Relaxed point defects in C3OF2 (P21/c)

Each is one defect in a periodic cell, named by the atoms that it adds and removes. Nearby atoms may have rearranged, and its site needn't be the most stable one. Unless it was free, the lattice is the bulk crystal's, which may come from another functional.

Si in place of one O atom (C48F32O15Si), loosely relaxed in r2SCAN+rVV10:
96
Lattice="0 10.321 0 -3.8422 5.1605 -8.1026 -13.0792 0 0.1918" pbc="T T T"
C -4.845 6.04 -8.049
F -5.968 12.075 -7.992
C -9.337 14.775 -8.001
C -11.436 6.214 -7.942
F -5.779 6.974 -7.915
C -11.682 10.916 -7.911
F -12.463 7.048 -7.817
C -9.211 10.792 -7.79
F -12.782 11.631 -7.723
C -9.096 5.664 -7.433
C -10.179 6.632 -7.356
C -3.619 6.26 -7.258
C -15.639 5.244 -7.181
C -10.505 11.316 -7.16
C -3.81 11.467 -7.229
C -15.787 10.494 -7.081
F -8.122 10.968 -7.001
F -7.924 5.957 -6.903
O -10.051 7.757 -6.802
O -3.489 7.257 -6.562
O -3.745 12.492 -6.562
F -14.528 5.472 -6.49
F -14.764 10.739 -6.275
O -10.462 12.209 -6.331
O -5.197 9.883 -5.703
O -5.517 4.735 -5.561
F -7.572 13.29 -5.562
O -11.788 4.687 -5.418
F -13.933 8.035 -5.45
F -7.35 8.212 -5.445
O -11.909 9.804 -5.445
F -13.979 13.392 -5.287
C -5.404 3.7 -4.911
C -5.133 8.907 -4.926
C -6.472 13.016 -4.857
C -11.798 8.797 -4.757
C -11.75 3.693 -4.702
C -12.886 7.81 -4.673
C -6.263 8.04 -4.684
C -12.892 13.09 -4.586
F -2.86 9.322 -4.406
F -3.218 4.32 -4.216
C -3.95 8.58 -4.174
C -4.194 3.419 -4.117
F -9.524 4.223 -4.062
F -9.612 9.44 -4.069
C -6.356 11.902 -4.117
F -7.336 11.011 -4.02
C -10.543 3.379 -3.911
C -10.594 8.555 -3.941
C -12.818 6.771 -3.829
C -12.825 12.009 -3.796
F -13.802 5.891 -3.687
C -6.24 7.1 -3.703
F -13.841 11.169 -3.641
C -4.078 2.311 -3.368
F -7.344 6.355 -3.436
C -5.156 11.629 -3.3
C -3.926 7.601 -3.228
C -10.475 2.285 -3.142
C -10.534 7.525 -3.086
C -11.625 6.538 -2.998
C -11.614 11.682 -3.026
C -5.096 6.865 -2.888
F -2.989 2.058 -2.649
O -5.066 10.625 -2.602
F -9.379 1.945 -2.472
F -2.823 7.402 -2.481
O -11.522 5.542 -2.293
F -9.496 7.315 -2.283
O -11.55 10.668 -2.342
O -6.715 2.8 -1.605
F -2.199 4.747 -1.628
O -13.188 3.018 -1.386
F -8.901 4.414 -1.366
O -13.282 8.142 -1.392
F -2.276 9.903 -1.422
Si -5.512 6.987 -1.16
O -6.793 8.022 -1.006
C -6.643 3.846 -0.933
F -8.974 9.796 -0.932
C -1.161 4.991 -0.828
C -13.134 4.023 -0.686
C -7.815 4.708 -0.68
C -13.171 9.124 -0.665
C -1.161 10.125 -0.73
F -4.33 3.646 -0.498
C -6.727 9.24 -0.448
C -7.792 10.139 -0.419
C -5.458 4.301 -0.296
F -4.524 8.629 -0.055
C -1.126 6.037 0.004
F -11.014 8.399 -0.013
F -10.959 3.44 0.053
C -11.95 9.332 0.134
C -11.972 4.296 0.175

Si in place of one O atom (C48F32O15Si, charge +2), loosely relaxed in r2SCAN+rVV10:
96
Lattice="0 10.321 0 -3.8422 5.1605 -8.1026 -13.0792 0 0.1918" pbc="T T T"
C -4.845 11.209 -8
C -15.622 9.546 -7.868
C -11.87 11.074 -7.946
F -5.9 12.004 -7.835
C -11.319 6.116 -7.709
C -8.927 5.472 -7.46
C -9.955 6.467 -7.412
C -3.658 6.424 -7.334
F -12.281 6.94 -7.302
C -10.216 8.823 -7.342
C -15.702 5.378 -7.2
O -9.533 7.666 -7.053
C -15.607 10.611 -7.05
C -10.7 11.235 -7.075
C -3.688 11.504 -7.131
F -7.728 5.801 -7.008
C -9.875 10.017 -6.805
O -3.535 7.397 -6.596
O -10.384 12.308 -6.587
F -14.611 5.596 -6.48
F -14.563 10.899 -6.281
O -3.705 12.44 -6.333
O -5.493 4.551 -6.027
F -8.858 10.23 -6.014
F -7.492 13.019 -5.784
F -7.284 8.397 -5.714
O -5.182 10.019 -5.6
O -11.684 4.782 -5.41
F -13.907 13.547 -5.299
C -5.404 3.658 -5.219
F -14.098 8.199 -5.175
O -12.022 9.913 -5.204
C -6.208 7.996 -5.077
C -5.029 8.924 -5.064
C -6.407 12.924 -5.044
C -11.654 3.756 -4.736
F -3.168 4.403 -4.551
C -12.829 13.199 -4.608
C -13.02 7.922 -4.455
C -11.931 8.906 -4.502
F -9.369 4.136 -4.21
F -2.946 9.544 -4.171
C -4.287 3.742 -4.132
C -6.091 7.159 -4.068
C -3.943 8.677 -4.11
C -6.287 11.955 -4.101
C -10.436 3.364 -4.005
F -7.237 11.058 -3.925
F -9.726 9.509 -3.793
C -12.809 12.138 -3.788
C -12.904 6.803 -3.724
C -10.711 8.616 -3.733
F -13.876 5.905 -3.631
F -13.867 11.359 -3.596
C -4.063 2.511 -3.462
C -5.049 6.744 -3.324
C -5.109 11.798 -3.259
C -10.419 2.302 -3.188
C -3.966 7.66 -3.2
C -10.575 7.467 -3.06
F -6.712 4.633 -3.046
C -11.675 6.49 -2.975
C -11.61 11.775 -3.013
F -2.913 2.284 -2.925
Si -5.172 4.979 -2.869
F -9.339 1.932 -2.511
O -4.96 10.885 -2.454
F -9.445 7.158 -2.445
F -2.961 7.42 -2.368
O -11.557 5.455 -2.334
O -11.594 10.798 -2.276
F -2.273 10.124 -1.554
F -9.066 4.67 -1.545
F -2.055 4.712 -1.512
F -4.696 4.653 -1.389
O -7.117 2.785 -1.271
O -12.98 3.081 -1.32
O -13.395 8.231 -1.339
O -6.828 8.214 -1.326
C -1.17 10.325 -0.841
C -1.007 5.01 -0.745
C -13.239 9.252 -0.681
F -8.953 9.834 -0.691
C -12.946 4.083 -0.62
C -8.159 4.804 -0.601
C -6.659 9.184 -0.61
C -7.243 3.669 -0.429
C -7.742 10.144 -0.294
F -4.382 8.593 -0.236
C -1.006 1.092 -0.078
F -1.934 2.046 0.024
F -11.12 8.485 0.041
C -5.33 9.467 -0.002
F -10.76 3.54 0.14
F -8.85 6.943 0.095
C -12.031 9.448 0.14

Si in place of one O atom (C48F32O15Si, charge -1, atomic moments summing to 0.6 μB), loosely relaxed in r2SCAN+rVV10:
96
Lattice="0 10.321 0 -3.8422 5.1605 -8.1026 -13.0792 0 0.1918" pbc="T T T"
C -9.228 14.714 -7.988
C -11.457 6.12 -7.884
C -4.994 10.999 -7.937
C -11.514 11.42 -7.814
F -6.031 11.813 -7.783
F -12.463 6.987 -7.746
F -12.61 12.165 -7.659
C -9.119 5.515 -7.257
C -3.762 6.244 -7.339
C -15.762 5.242 -7.198
C -10.223 6.467 -7.164
C -15.728 10.402 -7.056
C -9.27 10.854 -7.082
C -3.807 11.298 -7.107
C -10.371 11.764 -7.006
O -3.663 7.262 -6.667
F -8 5.822 -6.599
F -14.674 5.513 -6.486
O -10.143 7.516 -6.524
O -3.75 12.3 -6.407
F -14.67 10.692 -6.312
O -10.351 12.813 -6.31
F -8.245 10.993 -6.24
O -5.365 4.487 -5.832
O -12.009 9.861 -5.474
O -11.875 4.771 -5.36
F -14.027 8.048 -5.393
O -5.355 9.958 -5.442
F -13.929 13.312 -5.388
F -7.598 13.327 -5.394
F -7.596 8.354 -5.274
C -5.357 3.597 -4.99
C -11.875 8.864 -4.779
C -5.324 8.881 -4.78
C -6.463 13.012 -4.771
C -11.766 3.731 -4.723
C -12.937 7.852 -4.661
C -6.456 8.006 -4.657
C -12.854 13.064 -4.649
F -3.055 4.043 -4.447
F -3.047 9.22 -4.188
C -4.145 8.448 -4.094
F -9.709 9.568 -4.127
C -4.217 3.466 -3.978
F -9.582 4.333 -4.034
C -6.383 6.823 -3.976
C -10.655 8.649 -3.98
C -6.363 11.917 -3.976
C -10.569 3.457 -3.902
F -7.467 6.014 -3.913
C -12.809 6.817 -3.82
C -12.769 12.011 -3.825
F -13.767 11.14 -3.676
F -7.411 11.139 -3.749
F -13.766 5.911 -3.648
C -5.195 6.385 -3.371
C -4.096 7.256 -3.425
C -4.047 12.464 -3.407
C -5.143 11.549 -3.249
C -10.49 2.402 -3.079
C -10.521 7.607 -3.148
C -11.592 6.607 -3.015
C -11.582 11.75 -2.994
F -2.916 1.908 -2.76
F -2.944 6.885 -2.817
Si -4.977 4.729 -2.688
O -5.099 10.562 -2.497
F -9.431 7.422 -2.415
F -9.408 2.163 -2.334
O -11.479 5.633 -2.281
O -11.514 10.748 -2.287
O -6.255 3.85 -2.025
F -2.185 4.553 -1.509
F -8.683 5.026 -1.458
F -2.303 9.768 -1.539
O -13.116 2.957 -1.397
O -13.332 8.011 -1.324
O -6.695 8.188 -1.298
F -8.852 9.844 -1.149
C -6.452 4.564 -0.852
C -1.222 10.043 -0.819
C -13.077 3.933 -0.654
C -1.143 4.834 -0.718
C -7.642 5.264 -0.652
C -13.227 9.04 -0.664
C -6.612 9.209 -0.625
C -7.729 10.16 -0.509
C -1.114 0.82 -0.061
F -2.086 1.725 0.031
F -10.844 3.443 -0.035
F -4.336 3.876 -0.022
F -11.046 8.417 0.018
F -4.381 8.692 -0.01
C -5.388 4.723 0.064
C -12.023 9.313 0.134
C -11.894 4.236 0.162

Si in place of one O atom (C48F32O15Si, charge +1, atomic moments summing to 0.6 μB), loosely relaxed in r2SCAN+rVV10:
96
Lattice="0 10.321 0 -3.8422 5.1605 -8.1026 -13.0792 0 0.1918" pbc="T T T"
C -4.895 5.999 -8.007
C -4.846 11.25 -8.035
F -8.372 13.76 -8.024
F -5.819 12.143 -7.877
C -9.266 14.75 -7.896
C -11.341 6.297 -7.839
F -5.867 6.886 -7.818
C -9.211 10.77 -7.8
F -12.338 7.122 -7.612
C -15.621 5.311 -7.262
C -3.653 6.255 -7.254
C -9.033 5.555 -7.196
F -8.082 11.096 -7.161
C -10.512 11.311 -7.223
C -3.642 11.498 -7.222
C -10.082 6.567 -7.092
C -15.629 10.516 -7.129
F -14.494 5.585 -6.617
F -7.906 5.75 -6.541
O -3.556 7.219 -6.505
O -3.559 12.491 -6.509
O -9.956 7.603 -6.444
F -14.56 10.757 -6.382
O -10.61 12.206 -6.423
O -11.962 9.716 -5.815
F -7.279 8.31 -5.743
O -4.999 9.782 -5.627
O -5.458 4.622 -5.451
F -7.494 13.147 -5.463
O -11.806 4.811 -5.438
F -14.046 8.054 -5.436
F -14.037 13.579 -5.291
C -11.867 8.848 -4.955
C -6.323 7.974 -4.893
C -5.101 8.767 -4.928
C -5.336 3.594 -4.799
C -6.4 12.892 -4.752
C -11.788 3.811 -4.726
C -12.954 7.892 -4.705
C -12.953 13.236 -4.609
F -9.694 9.603 -4.358
F -9.53 4.255 -4.124
C -10.657 8.715 -4.124
C -4.139 3.343 -3.972
C -10.577 3.444 -3.968
F -3.193 4.275 -4.032
C -6.506 7.003 -3.954
C -4.046 8.344 -4.012
F -2.912 9.015 -4.049
C -6.275 11.788 -4.001
F -7.667 6.329 -3.851
F -7.228 10.863 -3.929
C -12.899 12.127 -3.856
C -12.828 6.907 -3.803
F -13.93 11.301 -3.719
F -13.797 6.031 -3.564
C -4.023 2.245 -3.205
C -10.518 2.319 -3.243
C -10.538 7.747 -3.206
C -5.076 11.533 -3.179
C -4.271 7.381 -3.056
C -11.682 11.743 -3.123
C -11.584 6.723 -3.026
C -5.527 6.753 -2.96
F -9.407 1.916 -2.635
F -9.45 7.624 -2.45
O -4.967 10.509 -2.514
O -11.625 10.702 -2.477
F -2.961 2.024 -2.441
O -11.41 5.746 -2.309
F -3.362 7.156 -2.094
F -2.186 4.775 -1.472
O -13.28 8.153 -1.412
O -6.576 2.462 -1.251
O -13.196 3.032 -1.338
F -8.804 4.127 -1.349
Si -6.187 6.724 -1.252
F -2.323 9.814 -1.341
O -6.796 8.239 -1.134
F -8.859 10.027 -1.04
C -6.566 3.648 -0.774
C -7.709 4.502 -0.748
C -1.102 5.027 -0.742
C -13.166 9.137 -0.69
C -1.195 10.087 -0.695
C -13.094 4.038 -0.646
C -6.671 9.365 -0.464
C -7.708 10.279 -0.423
F -4.283 3.591 -0.255
C -5.417 4.251 -0.202
C -7.683 5.838 -0.233
F -10.94 8.52 -0.157
F -8.858 6.472 -0.136
F -10.916 3.394 0.027
C -11.914 9.402 0.043
C -11.889 4.292 0.164

Mg in place of one C atom (C47F32MgO16, charge -2), loosely relaxed in r2SCAN+rVV10:
96
Lattice="0 10.321 0 -3.8422 5.1605 -8.1026 -13.0792 0 0.1918" pbc="T T T"
C -4.987 11.197 -8.071
F -5.995 12.057 -7.967
C -9.219 14.752 -8.011
C -11.487 6.148 -7.937
C -11.475 11.33 -7.906
F -12.489 7.01 -7.799
F -12.497 12.163 -7.716
C -15.463 5.012 -7.268
C -9.144 10.696 -7.269
C -3.792 11.504 -7.265
C -9.185 5.487 -7.185
C -15.753 10.56 -7.167
C -10.299 6.436 -7.123
C -10.266 11.617 -7.126
F -14.134 4.996 -6.917
Mg -3.985 6.078 -6.566
O -3.732 12.514 -6.57
F -8.061 10.966 -6.542
F -8.16 5.745 -6.381
O -10.241 7.446 -6.427
F -14.675 10.834 -6.436
O -10.203 12.604 -6.392
O -3.649 7.766 -5.762
O -5.541 9.987 -5.572
F -13.938 8.087 -5.492
O -11.906 9.884 -5.479
O -11.824 4.697 -5.389
O -5.127 4.895 -5.417
F -7.764 8.369 -5.251
F -13.939 13.269 -5.31
F -7.409 3.408 -5.235
C -5.459 8.925 -4.956
C -11.817 8.884 -4.773
C -11.764 3.705 -4.672
C -5.137 3.877 -4.688
C -12.885 7.88 -4.712
C -6.577 8.059 -4.699
C -6.31 3.032 -4.575
C -4.085 8.319 -4.62
C -12.858 13.048 -4.573
F -3.229 9.361 -4.242
F -2.874 4.218 -4.15
C -3.946 3.434 -4.001
F -9.588 4.342 -3.984
F -9.669 9.568 -4.05
C -12.8 6.833 -3.882
C -6.449 6.949 -3.93
C -10.632 8.657 -3.933
C -6.261 12.193 -3.892
C -10.572 3.458 -3.846
F -13.766 5.928 -3.77
F -7.339 11.412 -3.782
C -12.754 11.978 -3.772
F -7.507 6.163 -3.733
F -13.717 11.071 -3.672
C -4.117 7.275 -3.534
C -3.896 2.27 -3.322
C -5.22 6.48 -3.273
C -5.069 11.738 -3.177
C -10.532 7.598 -3.121
C -10.485 2.401 -3.029
C -11.615 6.604 -3.036
F -2.944 6.968 -2.994
C -11.556 11.718 -2.962
F -2.764 1.876 -2.746
O -5.235 5.394 -2.599
O -5.079 10.699 -2.509
O -11.509 5.591 -2.355
F -9.452 7.366 -2.386
F -9.409 2.17 -2.286
O -11.433 10.686 -2.316
F -2.271 9.451 -1.757
F -2.288 4.663 -1.476
O -13.272 7.967 -1.504
O -6.698 3.121 -1.392
O -6.652 8.261 -1.377
F -8.756 9.942 -1.379
O -13.235 2.988 -1.337
F -8.816 4.813 -1.292
C -1.288 9.864 -0.905
C -6.591 4.164 -0.758
C -13.201 8.986 -0.783
C -1.21 4.945 -0.743
C -6.572 9.29 -0.718
C -13.178 3.999 -0.641
C -7.706 5.11 -0.621
C -7.696 10.238 -0.639
F -10.994 8.308 -0.462
F -2.699 1.215 -0.252
C -1.459 0.621 -0.108
F -4.376 3.61 -0.123
C -11.941 9.22 -0.069
F -10.98 3.444 0.049
C -5.373 4.478 0.009
F -4.375 8.727 -0.009
C -11.985 4.312 0.158

Mg in place of one C atom (C47F32MgO16), loosely relaxed in r2SCAN+rVV10:
96
Lattice="0 10.321 0 -3.8422 5.1605 -8.1026 -13.0792 0 0.1918" pbc="T T T"
F -12.564 6.799 -7.955
C -9.162 9.276 -8.019
C -4.988 11.332 -8.011
C -4.888 6.072 -7.873
C -11.27 11.163 -7.876
F -5.992 12.195 -7.879
F -12.2 12.1 -7.716
F -5.91 6.892 -7.638
C -15.659 10.804 -7.373
C -3.724 11.726 -7.374
C -9.245 5.334 -7.228
C -10.396 6.248 -7.16
C -8.991 10.336 -7.217
C -15.627 5.445 -7.128
C -3.663 6.343 -7.137
C -10.04 11.36 -7.088
F -14.477 11.212 -6.956
O -3.619 12.782 -6.762
F -7.873 10.529 -6.521
F -8.205 5.616 -6.45
F -14.529 5.707 -6.421
O -10.402 7.238 -6.436
O -3.576 7.335 -6.379
O -9.916 12.341 -6.366
O -12.133 4.615 -5.524
O -5.408 4.666 -5.485
O -12.064 9.983 -5.48
F -7.428 13.204 -5.365
F -14.234 8.369 -5.288
Mg -3.269 8.973 -5.317
O -5.285 9.194 -5.265
F -7.934 7.926 -5.201
F -14.158 13.185 -5.091
F -2.817 10.652 -4.958
C -5.236 3.64 -4.832
C -11.945 3.669 -4.767
C -11.98 8.982 -4.779
C -6.298 12.944 -4.718
C -13.098 8.049 -4.619
C -5.576 8.187 -4.563
C -6.891 7.481 -4.521
C -13 13.004 -4.476
F -9.725 4.39 -4.415
F -3.057 4.339 -4.215
F -9.761 9.539 -4.194
C -3.998 3.404 -4.083
C -10.648 3.495 -4.092
C -10.754 8.677 -4.019
C -6.138 11.856 -3.949
C -6.754 6.392 -3.756
C -13.022 6.97 -3.835
F -7.112 10.968 -3.764
C -4.713 7.458 -3.74
F -14.041 6.15 -3.628
C -12.77 12.002 -3.614
F -7.616 5.433 -3.478
F -3.415 7.895 -3.549
C -3.843 2.321 -3.306
F -13.673 11.085 -3.296
C -10.418 2.489 -3.239
C -5.356 6.335 -3.157
C -10.654 7.591 -3.238
C -4.902 11.621 -3.175
C -11.769 6.644 -3.108
C -11.47 11.83 -2.941
F -9.241 2.297 -2.657
F -2.746 2.121 -2.591
F -9.548 7.285 -2.57
O -11.682 5.615 -2.452
O -4.974 5.465 -2.382
O -4.786 10.647 -2.444
O -11.277 10.879 -2.193
F -8.703 9.785 -1.583
O -6.595 8.103 -1.471
O -6.685 2.929 -1.425
O -13.165 8.315 -1.395
F -2.245 9.923 -1.294
O -13.329 3.037 -1.182
F -8.748 4.71 -1.203
F -2.41 4.699 -1.211
C -6.56 9.126 -0.801
C -7.691 10.066 -0.774
C -6.55 3.913 -0.71
C -13.236 4.086 -0.552
C -7.609 4.927 -0.553
C -1.278 5.028 -0.606
C -13.083 9.291 -0.648
C -1.136 10.194 -0.624
F -4.39 3.179 -0.072
F -10.955 3.615 -0.084
F -4.369 8.613 -0.054
F -10.832 8.76 -0.102
C -5.401 9.439 0.05
C -7.697 0.794 0.059
C -11.973 4.462 0.1
C -11.857 9.571 0.114

Mg in place of one C atom (C47F32MgO16, charge +2), loosely relaxed in r2SCAN+rVV10:
96
Lattice="0 10.321 0 -3.8422 5.1605 -8.1026 -13.0792 0 0.1918" pbc="T T T"
C -4.95 6.061 -7.898
F -12.727 6.724 -7.929
C -11.565 11.227 -7.893
F -5.912 6.936 -7.767
F -14.677 14.105 -7.768
C -15.782 14.857 -7.776
F -12.569 12.083 -7.699
F -14.334 8.631 -7.578
C -15.425 9.454 -7.607
C -9.275 5.419 -7.363
C -9.202 10.573 -7.308
C -10.431 6.325 -7.239
C -3.719 11.388 -7.22
O -3.92 6.364 -7.074
C -10.326 11.51 -7.146
C -15.919 5.569 -6.904
C -15.557 10.563 -6.877
F -8.204 5.751 -6.657
F -8.096 10.861 -6.64
O -3.834 12.441 -6.625
O -10.44 7.324 -6.535
O -10.237 12.511 -6.44
F -15.035 5.927 -5.993
F -14.647 10.998 -6.046
O -12.177 4.799 -5.659
O -5.401 9.806 -5.709
O -5.422 4.702 -5.586
F -7.531 8.147 -5.461
F -7.64 13.467 -5.461
O -12.016 9.873 -5.337
F -14.234 13.438 -5.279
C -11.992 3.803 -4.98
F -14.174 8.266 -4.997
C -5.407 3.713 -4.864
C -5.329 8.867 -4.917
C -6.435 7.909 -4.752
C -6.569 13.132 -4.754
C -13.075 13.146 -4.732
C -11.9 8.871 -4.639
F -9.781 4.528 -4.427
C -13.018 7.937 -4.425
C -10.7 3.613 -4.255
F -3.192 4.212 -4.179
F -9.647 9.42 -4.156
F -3.184 9.592 -4.217
C -4.222 3.38 -4.054
C -4.126 8.656 -4.093
C -6.53 12.048 -3.967
C -6.315 6.848 -3.936
C -10.639 8.563 -3.942
C -12.894 12.075 -3.934
F -7.285 5.957 -3.768
F -7.567 11.222 -3.822
C -12.884 6.839 -3.669
F -13.852 11.223 -3.608
F -13.873 5.979 -3.458
C -10.597 2.576 -3.421
C -4.184 2.297 -3.264
C -3.995 7.598 -3.276
C -5.083 6.601 -3.156
C -5.331 11.699 -3.184
C -11.632 11.903 -3.245
C -10.51 7.487 -3.149
C -11.616 6.526 -2.988
F -3.121 1.973 -2.538
F -9.569 2.42 -2.524
O -4.964 5.608 -2.452
F -9.384 7.198 -2.513
F -2.915 7.389 -2.541
O -5.286 10.671 -2.516
O -11.455 11.006 -2.385
O -11.488 5.485 -2.349
F -1.631 4.113 -1.628
O -6.722 8.069 -1.472
F -8.896 9.781 -1.467
O -6.85 3.02 -1.408
F -2.166 9.933 -1.411
F -8.927 4.726 -1.281
O -12.989 8.266 -1.235
O -12.36 2.754 -1.024
Mg -10.619 1.699 -0.845
C -0.734 4.591 -0.777
C -6.648 9.11 -0.839
C -7.792 10.047 -0.764
C -6.707 4.046 -0.749
C -1.104 10.173 -0.652
C -7.814 5.009 -0.605
C -13.046 9.282 -0.546
C -12.593 3.835 -0.426
F -4.464 3.495 -0.212
F -4.425 8.674 -0.176
C -0.915 5.719 -0.053
F -2.016 6.426 -0.121
C -7.747 0.779 0.043
C -5.464 4.344 -0.016
C -5.463 9.486 -0.047

Mg in place of one C atom (C47F32MgO16, charge -1, atomic moments summing to 0.7 μB), loosely relaxed in r2SCAN+rVV10:
96
Lattice="0 10.321 0 -3.8422 5.1605 -8.1026 -13.0792 0 0.1918" pbc="T T T"
C -4.991 11.23 -8.071
C -11.405 6.097 -7.96
C -5.196 6.293 -7.945
C -11.552 11.272 -7.934
F -5.989 12.094 -7.92
F -12.379 6.993 -7.823
F -12.571 12.107 -7.767
C -9.214 10.643 -7.265
C -3.775 11.501 -7.284
C -9.113 5.365 -7.227
C -15.775 10.507 -7.188
C -10.206 6.347 -7.144
O -4.469 6.885 -7.102
C -10.351 11.56 -7.13
C -15.28 5.003 -7.032
F -13.923 4.96 -6.871
O -3.668 12.507 -6.591
F -8.052 5.606 -6.465
F -14.684 10.759 -6.467
F -8.137 10.926 -6.541
O -10.12 7.35 -6.443
O -10.304 12.542 -6.396
Mg -3.623 5.68 -5.845
O -12.113 9.787 -5.603
F -14.159 7.967 -5.453
O -5.302 10.01 -5.533
O -5.307 4.74 -5.436
F -7.513 8.408 -5.351
O -11.802 4.775 -5.32
F -7.55 13.438 -5.278
F -13.923 13.318 -5.206
C -11.998 8.822 -4.857
C -5.253 8.969 -4.864
C -5.312 3.682 -4.731
C -13.065 7.821 -4.698
C -6.395 8.083 -4.704
C -11.722 3.763 -4.635
C -6.428 13.115 -4.631
C -12.804 13.091 -4.527
F -2.99 9.421 -4.26
F -9.799 9.496 -4.285
F -3.09 4.196 -4.197
C -4.024 8.587 -4.163
C -10.774 8.617 -4.066
C -4.125 3.315 -4.022
F -9.544 4.415 -3.991
C -6.319 6.962 -3.954
C -6.328 11.957 -3.931
C -10.509 3.511 -3.841
F -7.369 6.156 -3.798
C -12.943 6.81 -3.833
F -7.367 11.128 -3.818
F -13.898 5.888 -3.683
C -12.679 12.012 -3.744
F -13.652 11.119 -3.601
C -3.949 7.441 -3.435
C -3.984 2.165 -3.334
C -5.11 6.572 -3.236
C -10.648 7.597 -3.208
C -5.116 11.571 -3.225
C -10.388 2.439 -3.05
C -11.728 6.619 -3.018
C -11.463 11.761 -2.956
F -2.844 1.836 -2.747
F -2.854 7.165 -2.718
O -5.056 10.508 -2.581
O -5.067 5.557 -2.527
F -9.533 7.381 -2.522
F -9.289 2.192 -2.349
O -11.606 5.646 -2.285
O -11.344 10.745 -2.287
O -13.299 3.061 -1.456
O -6.691 3.114 -1.469
F -2.338 4.727 -1.472
O -6.678 8.169 -1.388
O -13.403 8.376 -1.362
F -8.703 9.947 -1.431
F -8.86 4.762 -1.35
F -2.327 9.9 -1.227
C -6.637 4.121 -0.776
C -1.245 4.987 -0.756
C -13.228 4.021 -0.696
C -6.564 9.2 -0.736
C -7.647 10.197 -0.675
C -7.768 5.052 -0.65
F -10.978 8.602 -0.616
C -13.2 9.32 -0.567
C -1.211 10.257 -0.533
F -2.529 1.769 -0.093
F -4.418 3.583 -0.136
F -11.039 3.385 -0.007
C -5.43 4.427 0.015
F -4.398 8.545 -0.029
C -11.86 9.422 0.021
C -12.034 4.263 0.129
C -5.358 9.456 0.072

Mg in place of one C atom (C47F32MgO16, charge +1, atomic moments summing to 0.7 μB), loosely relaxed in r2SCAN+rVV10:
96
Lattice="0 10.321 0 -3.8422 5.1605 -8.1026 -13.0792 0 0.1918" pbc="T T T"
C -4.87 11.564 -7.972
C -11.507 5.849 -7.919
C -15.882 9.618 -7.876
C -11.378 11.01 -7.891
C -4.547 6.205 -7.831
F -5.782 12.522 -7.834
C -16.292 5.657 -7.684
F -12.636 6.551 -7.659
F -12.392 11.831 -7.715
F -13.477 14.078 -7.552
C -8.982 10.46 -7.369
C -9.149 5.371 -7.231
C -10.133 11.364 -7.177
C -3.612 11.773 -7.232
C -10.353 6.211 -7.098
C -15.676 10.701 -7.111
F -4.903 7.11 -6.952
O -15.442 5.775 -6.803
F -7.846 10.818 -6.78
O -3.411 12.805 -6.602
F -8.113 5.728 -6.483
O -10.07 12.361 -6.471
O -10.372 7.188 -6.354
F -14.569 10.902 -6.414
Mg -13.847 4.746 -6.148
O -5.53 4.749 -5.769
F -13.951 8.283 -5.696
O -5.368 9.941 -5.611
F -7.617 13.36 -5.503
F -7.654 8.481 -5.368
O -12 4.579 -5.268
O -11.894 10.021 -5.318
C -5.422 3.791 -5.014
C -5.365 8.943 -4.897
F -14.119 13.35 -4.857
C -12.984 7.987 -4.844
C -6.503 13.133 -4.824
C -6.559 8.097 -4.722
C -11.863 8.945 -4.737
C -11.86 3.59 -4.489
F -3.233 4.484 -4.407
F -3.075 9.304 -4.371
F -14.019 5.974 -4.267
C -4.198 3.577 -4.226
C -4.144 8.526 -4.188
C -12.958 13.037 -4.228
C -12.998 6.871 -4.114
F -9.614 4.099 -3.968
C -6.529 6.99 -3.965
C -6.36 12.08 -4.004
C -10.746 8.561 -3.865
C -10.648 3.295 -3.78
F -7.59 6.216 -3.779
F -9.732 9.413 -3.85
F -7.326 11.188 -3.812
C -4.054 2.539 -3.395
C -4.106 7.415 -3.439
C -12.895 11.97 -3.399
C -5.299 6.56 -3.277
F -13.946 11.16 -3.265
C -5.11 11.836 -3.257
C -11.939 6.536 -3.156
C -10.786 7.453 -3.105
C -10.579 2.24 -2.905
F -3.006 7.001 -2.828
F -2.939 2.357 -2.696
C -11.704 11.723 -2.668
O -5.253 5.52 -2.634
O -4.945 10.822 -2.593
O -12.002 5.536 -2.449
F -9.827 7.125 -2.257
F -9.457 1.989 -2.244
O -1.179 8.875 -2.111
O -11.486 10.686 -1.837
F -8.574 9.783 -1.596
O -6.485 8.107 -1.455
O -6.586 2.814 -1.387
C -0.77 9.782 -1.43
F -8.748 4.453 -1.214
F -2.387 5.048 -1.218
O -13.509 3.195 -1.105
C -12.356 10.017 -0.906
F -11.772 8.813 -0.766
C -6.451 9.131 -0.787
F -2.808 0.594 -0.712
C -6.501 3.836 -0.714
C -7.617 10.039 -0.737
C -1.526 0.422 -0.616
C -7.626 4.761 -0.566
C -1.248 5.291 -0.587
C -13.306 4.237 -0.489
F -4.252 3.316 -0.16
F -4.231 8.684 -0.104
C -5.255 4.179 0.004
C -5.286 9.477 0.043
F -11.134 3.493 0.058
